Relaxed surfaces of ThN (Fm-3m)

Miller indices refer to the conventional cell with roughly a = 5.2 Å. A slab's termination, or an adsorbate's site, needn't be the most stable one. Unless it was free, the lattice is the bulk crystal's, which may come from another functional.

A (100) slab (4 N and 4 Th atoms), relaxed in r2SCAN:
8
Lattice="3.6552 0 0 0 3.6552 0 0 0 23.3738" pbc="T T F"
Th 0 0 7.877
N 1.828 1.828 7.972
N 0 0 10.183
Th 1.828 1.828 10.465
Th 0 0 12.909
N 1.828 1.828 13.191
N 0 0 15.402
Th 1.828 1.828 15.497

A (100) slab with O added as an adsorbate (16 N, 1 O and 16 Th atoms), relaxed in r2SCAN with the first 16 atoms held:
33
Lattice="7.3104 0 0 0 7.3104 0 0 0 23.3738" pbc="T T F"
Th 0 0 6.627
Th 3.655 0 6.627
Th 0 3.655 6.627
Th 3.655 3.655 6.627
N 1.828 1.828 6.722
N 5.483 1.828 6.722
N 1.828 5.483 6.722
N 5.483 5.483 6.722
N 0 0 8.933
N 3.655 0 8.933
N 0 3.655 8.933
N 3.655 3.655 8.933
Th 1.828 1.828 9.215
Th 5.483 1.828 9.215
Th 1.828 5.483 9.215
Th 5.483 5.483 9.215
Th 0.022 0 11.661
Th 3.633 0 11.661
Th 0.032 3.655 11.695
Th 3.623 3.655 11.695
N 5.483 1.85 11.936
N 5.483 5.46 11.936
N 1.828 1.845 11.971
N 1.828 5.465 11.971
N 3.903 0 14.004
N 7.062 0 14.004
Th 5.483 1.816 14.241
N 3.695 3.655 14.19
N 7.271 3.655 14.19
Th 5.483 5.494 14.241
Th 1.828 1.718 14.409
Th 1.828 5.592 14.409
O 1.828 0 15.79
